Relaxed crystal structures

Pb2MgWO6 (Fm-3m), relaxed in HSE06:
{"group": "Fm-3m", "cell": {"a": 7.965}, "sites": [["Pb", "8c", 0.25, 0.25, 0.25], ["Mg", "4a", 0, 0, 0], ["W", "4b", 0.5, 0.5, 0.5], ["O", "24e", 0.26, 0, 0]]}

MgSnO3 (R-3), relaxed in HSE06:
{"group": "R-3", "cell": {"a": 5.255, "c": 14.102}, "sites": [["Mg", "6c", 0, 0, 0.3567], ["Sn", "6c", 0, 0, 0.148], ["O", "18f", 0.3038, 0.0065, 0.2484]]}

MgSnO3 (R3c), relaxed in HSE06:
{"group": "R3c", "cell": {"a": 5.229, "c": 14.022}, "sites": [["Mg", "6a", 0, 0, 0.286], ["Sn", "6a", 0, 0, -0.005], ["O", "18b", 0.0363, 0.3624, 0.0604]]}

MgGeO3 (R-3), relaxed in HSE06:
{"group": "R-3", "cell": {"a": 4.936, "c": 13.749}, "sites": [["Mg", "6c", 0, 0, 0.3589], ["Ge", "6c", 0, 0, 0.154], ["O", "18f", 0.3159, 0.0256, 0.2437]]}

MgCdSn2O6 (R3), relaxed in HSE06:
{"group": "R3", "cell": {"a": 5.373, "c": 14.465}, "sites": [["Mg", "3a", 0, 0, 0.358], ["Cd", "3a", 0, 0, 0.6309], ["Sn", "3a", 0, 0, 0.1503], ["Sn", "3a", 0, 0, 0.8472], ["O", "9b", 0.308, 0.041, 0.2489], ["O", "9b", 0.6891, 1.0002, 0.7577]]}

MgZn2O3 (P-3m1), relaxed in HSE06:
{"group": "P-3m1", "cell": {"a": 3.008, "c": 7.349}, "sites": [["Mg", "1a", 0, 0, 0], ["Zn", "2d", "1/3", "2/3", 0.3315], ["O", "2d", "2/3", "1/3", 0.1613], ["O", "1b", 0, 0, 0.5]]}

MgZnSn2O6 (R3), relaxed in HSE06:
{"group": "R3", "cell": {"a": 5.272, "c": 14.129}, "sites": [["Mg", "3a", 0, 0, 0.357], ["Zn", "3a", 0, 0, 0.635], ["Sn", "3a", 0, 0, 0.148], ["Sn", "3a", 0, 0, 0.8496], ["O", "9b", 0.3051, 0.0113, 0.249], ["O", "9b", 0.6941, 0.996, 0.7534]]}

PbMg2SnO6 (R3), relaxed in HSE06:
{"group": "R3", "cell": {"a": 5.335, "c": 14.17}, "sites": [["Mg", "3a", 0, 0, 0.356], ["Mg", "3a", 0, 0, 0.6452], ["Sn", "3a", 0, 0, 0.1451], ["Pb", "3a", 0, 0, 0.8568], ["O", "9b", 0.2862, -0.0125, 0.2471], ["O", "9b", 0.6885, 0.9878, 0.7476]]}

MgCdSn2O6 (R3), relaxed in HSE06:
{"group": "R3", "cell": {"a": 5.378, "c": 14.119}, "sites": [["Mg", "3a", 0, 0, 0.288], ["Cd", "3a", 0, 0, 0.7674], ["Sn", "3a", 0, 0, -0.0091], ["Sn", "3a", 0, 0, 0.4978], ["O", "9b", 0.0706, 0.3593, 0.0621], ["O", "9b", 0.6529, 0.9671, 0.5672]]}

MgCdSn2O6 (R3), relaxed in HSE06:
{"group": "R3", "cell": {"a": 5.378, "c": 14.305}, "sites": [["Sn", "3a", 0, 0, 0.144], ["Sn", "3a", 0, 0, 0.3497], ["Mg", "3a", 0, 0, 0.6457], ["Cd", "3a", 0, 0, 0.8704], ["O", "9b", 0.2626, -0.0371, 0.247], ["O", "9b", 0.6749, -0.0089, 0.742]]}

MgCdSn2O6 (Amm2), relaxed in HSE06:
{"group": "Amm2", "cell": {"a": 7.471, "b": 3.054, "c": 10.029}, "sites": [["Mg", "2a", 0, 0, 0.252], ["Cd", "2b", 0.5, 0, 0.729], ["Sn", "4c", 0.245, 0, -0.0151], ["O", "2a", 0, 0, 0.8875], ["O", "2b", 0.5, 0, 0.0636], ["O", "4c", 0.1804, 0, 0.6159], ["O", "4c", 0.3032, 0, 0.352]]}
